Relaxed surfaces of Cs2Li2SnO4 (P-1)

Miller indices refer to the conventional cell with roughly a = 6.1 Å, b = 6.1 Å, c = 9.7 Å, alpha = 68.3°, beta = 97.0°, gamma = 87.6°. A slab's termination, or an adsorbate's site, needn't be the most stable one. Unless it was free, the lattice is the bulk crystal's, which may come from another functional.

A (010) slab (8 Cs, 8 Li, 16 O and 4 Sn atoms), relaxed in r2SCAN:
36
Lattice="6.042 0 0 -0.9889 9.6157 0 0 0 26.2224" pbc="T T F"
Cs 4.065 4.235 8.541
Cs 1.261 7.057 8.505
Li 5.048 9.524 8.583
O 4.349 7.821 8.787
O 5.094 1.513 9.162
O 1.8 0.436 9.269
O 1.279 3.834 9.439
Li 3.686 0.437 9.628
Sn 0.788 2.027 9.932
Sn 4.127 7.603 10.735
O 3.746 5.742 11.148
Li 0.916 9.288 11.076
O 2.818 8.994 11.296
O -0.357 8.15 11.811
O 0.842 1.64 11.883
Cs 0.948 5.369 11.961
Cs 3.79 2.868 12.132
Li 5.726 0.127 12.477
Li 0.596 2.091 13.745
Cs 1.543 8.965 14.091
O 5.48 0.578 14.339
Cs 4.385 6.464 14.262
O -0.353 3.683 14.411
O 2.515 2.839 14.927
Li 4.417 2.545 15.147
O 1.587 6.091 15.074
Sn 1.206 4.23 15.487
Sn 5.534 0.19 16.291
Li 2.636 1.78 16.595
O 4.054 7.999 16.783
O 4.522 1.782 16.954
O 1.227 0.705 17.06
O 0.984 4.012 17.435
Li 0.285 2.309 17.639
Cs 4.072 4.776 17.717
Cs 1.268 7.598 17.681

A (001) slab (8 Cs, 8 Li, 16 O and 4 Sn atoms), relaxed in r2SCAN:
36
Lattice="6.042 0 0 -0.2798 6.0231 0 0 0 34.5522" pbc="T T F"
Cs 1.472 5.784 8.259
O 4.169 0.693 9.115
Sn 5.007 0.393 10.833
O 0.39 5.409 10.819
Cs 2.261 2.73 10.953
O 5.119 2.058 11.904
O 3.647 5.202 12.004
Li 5.374 4.004 12.06
Li 1.706 5.556 12.172
Li 3.895 0.505 13.428
Li 0.214 2.058 13.471
O 1.974 0.854 13.624
O 0.482 4.01 13.67
O 5.222 0.773 14.714
Sn 0.528 5.685 14.726
Cs 3.478 3.304 14.752
O 1.04 5.409 16.576
Cs 0.688 2.501 17.134
Cs 3.805 6.005 17.418
O 3.453 3.097 17.976
O 5.594 1.711 19.839
Sn 3.965 2.821 19.826
Cs 1.016 5.202 19.801
O 2.8 1.629 20.928
O 4.011 4.496 20.883
Li 4.559 0.425 21.081
Li 0.879 1.979 21.124
Li 2.787 2.95 22.38
O 0.846 3.304 22.548
Li 5.161 4.502 22.492
O 5.696 0.425 22.648
Cs 2.233 5.776 23.6
Sn 5.808 2.09 23.719
O 4.103 3.097 23.733
O 0.604 1.79 25.437
Cs 3.021 2.722 26.294

A (100) slab (8 Cs, 8 Li, 16 O and 4 Sn atoms), relaxed in r2SCAN:
36
Lattice="6.0296 0 0 2.5393 9.0143 0 0 0 26.6986" pbc="T T F"
Cs 5.141 6.877 8.323
O 0.745 0.67 8.413
O 5.352 3.838 8.798
Cs 2.462 4.009 8.772
Li 7.93 8.542 8.816
Sn 5.677 2.008 9.362
O 4.059 0.882 9.678
O 7.834 7.01 9.78
Li 2.057 0.681 9.893
O 0.855 2.099 10.941
Li 6.564 8.44 10.953
O 4.692 8.078 11.068
Sn 2.973 7.158 11.379
Cs 6.153 4.89 11.68
O 3.203 5.381 12.106
Li 0.53 0.962 12.364
Cs 3.393 2.357 12.457
O 7.913 8.429 12.472
O 0.936 1.357 14.227
Cs 5.457 7.429 14.242
Li 8.319 8.824 14.334
O 5.647 4.405 14.592
Cs 2.696 4.896 15.018
Sn 5.877 2.628 15.319
O 4.157 1.708 15.63
Li 2.285 1.346 15.745
O 7.995 7.686 15.757
Li 4.253 0.09 16.806
O 1.015 2.775 16.919
O 4.79 8.904 17.021
Sn 3.173 7.777 17.336
Li 0.919 1.244 17.883
Cs 6.387 5.777 17.927
O 3.497 5.948 17.9
O 5.565 0.102 18.285
Cs 3.709 2.909 18.376

A (10-1) slab (8 Cs, 8 Li, 16 O and 4 Sn atoms), relaxed in r2SCAN with the first 12 atoms held:
36
Lattice="6.0296 0 0 2.2589 10.1871 0 0 0 26.1735" pbc="T T F"
O 5.405 3.981 11.163
Cs 2.487 4.172 11.821
O 7.618 8.436 11.844
O 0.791 1.28 11.983
Li 2.759 9.759 12.596
Cs 5.232 6.707 12.687
Cs 3.337 0.587 13.487
Li 2.039 7.722 13.577
O 1.748 6.014 14.19
O 3.21 9.045 14.33
Cs 6.082 3.122 14.352
O 3.163 3.313 15.011
Li 5.858 0.273 8.438
Cs 2.927 3.289 8.358
O 7.47 8.878 8.903
O 0.649 1.771 9.042
Cs 5.757 6.292 8.955
O 2.847 6.144 9.718
Sn 2.649 8.024 10.199
Li 6.217 9.467 10.28
Li 1.98 0.697 10.441
O 3.843 1.26 10.413
O 4.378 8.93 10.482
Sn 5.603 2.117 10.683
Sn 2.966 5.177 15.491
Li 6.588 6.597 15.733
O 6.45 8.551 15.692
O 4.726 6.034 15.76
Li 4.611 8.014 15.893
Sn 2.149 9.457 15.974
O 5.722 1.15 16.455
O 1.89 5.523 17.131
Cs 2.812 1.002 17.218
O 3.358 8.603 17.271
Li 2.711 7.021 17.736
Cs 5.642 4.005 17.816
